Relaxed crystal structures

Ca3Cu2O4I2 (I4/mmm), relaxed in r2SCAN+rVV10:
{"group": "I4/mmm", "cell": {"a": 3.875, "c": 25.63}, "sites": [["Ca", "2a", 0, 0, 0], ["Ca", "4e", 0, 0, 0.1203], ["Cu", "4e", 0, 0, 0.4395], ["O", "8g", 0, 0.5, 0.0616], ["I", "4e", 0, 0, 0.3135]]}

SrCuGe2O6 (C2/c), relaxed in r2SCAN+rVV10:
{"group": "C2/c", "cell": {"a": 10.366, "b": 9.35, "c": 5.381, "beta": 107.8}, "sites": [["Cu", "4e", 0, 0.9089, 0.25], ["Sr", "4e", 0, 0.3052, 0.25], ["Ge", "8f", 0.2781, 0.0979, 0.1872], ["O", "8f", 0.1034, 0.0849, 0.1148], ["O", "8f", 0.3494, 0.2609, 0.2974], ["O", "8f", 0.354, 0.0188, 0.9651]]}

Sr2CuPdO4 (P21/m), relaxed in r2SCAN+rVV10:
{"group": "P2_1/m", "cell": {"a": 7.124, "b": 3.945, "c": 8.432, "beta": 101.81}, "sites": [["Cu", "2e", 0.0251, 0.25, 0.1212], ["Pd", "2e", 0.5526, 0.25, 0.1318], ["Sr", "2e", 0.3271, 0.75, 0.3336], ["Sr", "2e", 0.8392, 0.75, 0.3418], ["O", "2e", 0.0872, 0.25, 0.3548], ["O", "2e", 0.9767, 0.25, 0.8903], ["O", "2e", 0.6017, 0.25, 0.373], ["O", "2e", 0.4864, 0.25, 0.8845]]}

Ba2CuPdO4 (P21/m), relaxed in r2SCAN+rVV10:
{"group": "P2_1/m", "cell": {"a": 7.844, "b": 4.026, "c": 8.661, "beta": 103.08}, "sites": [["Cu", "2e", 0.028, 0.25, 0.1196], ["Pd", "2e", 0.5357, 0.25, 0.1327], ["Ba", "2e", 0.3278, 0.75, 0.3276], ["Ba", "2e", 0.8376, 0.75, 0.3327], ["O", "2e", 0.0845, 0.25, 0.3459], ["O", "2e", 0.9763, 0.25, 0.8966], ["O", "2e", 0.5966, 0.25, 0.3688], ["O", "2e", 0.4703, 0.25, 0.8921]]}

Ba2CuO2Br2 (P21/m), relaxed in r2SCAN+rVV10:
{"group": "P2_1/m", "cell": {"a": 7.702, "b": 4.025, "c": 10.978, "beta": 76.57}, "sites": [["Cu", "2e", 0.9404, 0.25, 0.0865], ["O", "2e", 0.8312, 0.25, 0.258], ["O", "2e", 0.057, 0.25, 0.9149], ["Ba", "2e", 0.0518, 0.75, 0.293], ["Ba", "2e", 0.615, 0.75, 0.2403], ["Br", "2e", 0.3481, 0.25, 0.1167], ["Br", "2e", 0.7132, 0.75, 0.5445]]}

Ba2CuO2Cl2 (P21/m), relaxed in r2SCAN+rVV10:
{"group": "P2_1/m", "cell": {"a": 7.451, "b": 3.987, "c": 10.774, "beta": 75.69}, "sites": [["Cu", "2e", 0.9414, 0.25, 0.0896], ["O", "2e", 0.8363, 0.25, 0.2667], ["O", "2e", 0.0576, 0.25, 0.9127], ["Ba", "2e", 0.0655, 0.75, 0.295], ["Ba", "2e", 0.608, 0.75, 0.256], ["Cl", "2e", 0.3632, 0.25, 0.1302], ["Cl", "2e", 0.7188, 0.75, 0.5418]]}

Ba2CuO2I2 (P21/m), relaxed in r2SCAN+rVV10:
{"group": "P2_1/m", "cell": {"a": 8.147, "b": 4.095, "c": 11.393, "beta": 77.72}, "sites": [["Cu", "2e", 0.9423, 0.25, 0.0821], ["O", "2e", 0.8339, 0.25, 0.2449], ["O", "2e", 0.0532, 0.25, 0.9182], ["Ba", "2e", 0.0407, 0.75, 0.2877], ["Ba", "2e", 0.6343, 0.75, 0.2261], ["I", "2e", 0.3392, 0.25, 0.1097], ["I", "2e", 0.7119, 0.75, 0.5427]]}

Ba2CuO2I2 (C2/m), relaxed in r2SCAN+rVV10:
{"group": "C2/m", "cell": {"a": 18.215, "b": 4.125, "c": 11.091, "beta": 98.74}, "sites": [["Cu", "4i", 0.2704, 0, 0.927], ["O", "4i", 0.3079, 0, 0.781], ["O", "4i", 0.2292, 0, 0.0712], ["Ba", "4i", 0.9002, 0, 0.8533], ["Ba", "4i", 0.7177, 0, 0.6934], ["I", "4i", 0.4361, 0, 0.1361], ["I", "4i", 0.8754, 0, 0.531]]}

Pb2CuO2Br2 (P21/m), relaxed in r2SCAN+rVV10:
{"group": "P2_1/m", "cell": {"a": 7.231, "b": 3.874, "c": 10.922, "beta": 76.39}, "sites": [["Cu", "2e", 0.9262, 0.25, 0.086], ["O", "2e", 0.8244, 0.25, 0.2621], ["O", "2e", 0.0538, 0.25, 0.9092], ["Pb", "2e", 0.0703, 0.75, 0.2777], ["Pb", "2e", 0.6147, 0.75, 0.2798], ["Br", "2e", 0.3552, 0.25, 0.1241], ["Br", "2e", 0.7194, 0.75, 0.5324]]}

Ba2CuPdO4 (Amm2), relaxed in r2SCAN+rVV10:
{"group": "Amm2", "cell": {"a": 4.011, "b": 3.928, "c": 16.904}, "sites": [["Cu", "2a", 0, 0, 0.0593], ["Pd", "2b", 0.5, 0, 0.9322], ["Ba", "2a", 0, 0, 0.3295], ["Ba", "2b", 0.5, 0, 0.6602], ["O", "2a", 0, 0, 0.1708], ["O", "2a", 0, 0, 0.9476], ["O", "2b", 0.5, 0, 0.0514], ["O", "2b", 0.5, 0, 0.8125]]}

Ba2CuPdO4 (C2/m), relaxed in r2SCAN+rVV10:
{"group": "C2/m", "cell": {"a": 9.189, "b": 5.826, "c": 4.924, "beta": 89.44}, "sites": [["Cu", "2a", 0, 0, 0], ["Pd", "2c", 0, 0, 0.5], ["Ba", "4i", 0.3483, 0, 0.2499], ["O", "8j", 0.0908, 0.2302, 0.2379]]}

BaCuO2 (Cmcm), relaxed in r2SCAN+rVV10:
{"group": "Cmcm", "cell": {"a": 5.845, "b": 9.241, "c": 4.719}, "sites": [["Ba", "4c", 0, 0.3486, 0.25], ["Cu", "4a", 0, 0, 0], ["O", "8g", 0.226, 0.09, 0.25]]}

Ba2CuPdO4 (Pmma), relaxed in r2SCAN+rVV10:
{"group": "Pmma", "cell": {"a": 5.044, "b": 5.836, "c": 9.094}, "sites": [["Cu", "2a", 0, 0, 0], ["Pd", "2d", 0, 0.5, 0.5], ["Ba", "2e", 0.25, 0, 0.3451], ["Ba", "2f", 0.25, 0.5, 0.8507], ["O", "4k", 0.25, 0.223, 0.0825], ["O", "4k", 0.25, 0.7351, 0.5916]]}

Ba2CuO2Br2 (P21/m), relaxed in r2SCAN+rVV10:
{"group": "P2_1/m", "cell": {"a": 8.497, "b": 4.619, "c": 9.75, "beta": 97.03}, "sites": [["Cu", "2a", 0, 0, 0], ["O", "2e", 0.0367, 0.25, 0.1638], ["O", "2e", 0.1282, 0.25, 0.9007], ["Ba", "2e", 0.7225, 0.25, 0.1698], ["Ba", "2e", 0.8851, 0.25, 0.7008], ["Br", "2e", 0.5661, 0.25, 0.8452], ["Br", "2e", 0.2131, 0.25, 0.5497]]}

Ba3CuO2F4 (P21/m), relaxed in r2SCAN+rVV10:
{"group": "P2_1/m", "cell": {"a": 9.972, "b": 4.632, "c": 9.539, "beta": 120.3}, "sites": [["Cu", "2a", 0, 0, 0], ["Ba", "2e", 0.3867, 0.25, 0.1167], ["Ba", "2e", 0.8838, 0.25, 0.2637], ["Ba", "2e", 0.7263, 0.25, 0.6269], ["O", "2e", 0.1109, 0.25, 0.1879], ["O", "2e", 0.8219, 0.25, 0.9477], ["F", "2e", 0.4299, 0.25, 0.407], ["F", "2e", 0.5856, 0.25, 0.008], ["F", "2e", 1.0012, 0.25, 0.619], ["F", "2e", 0.6716, 0.25, 0.3354]]}
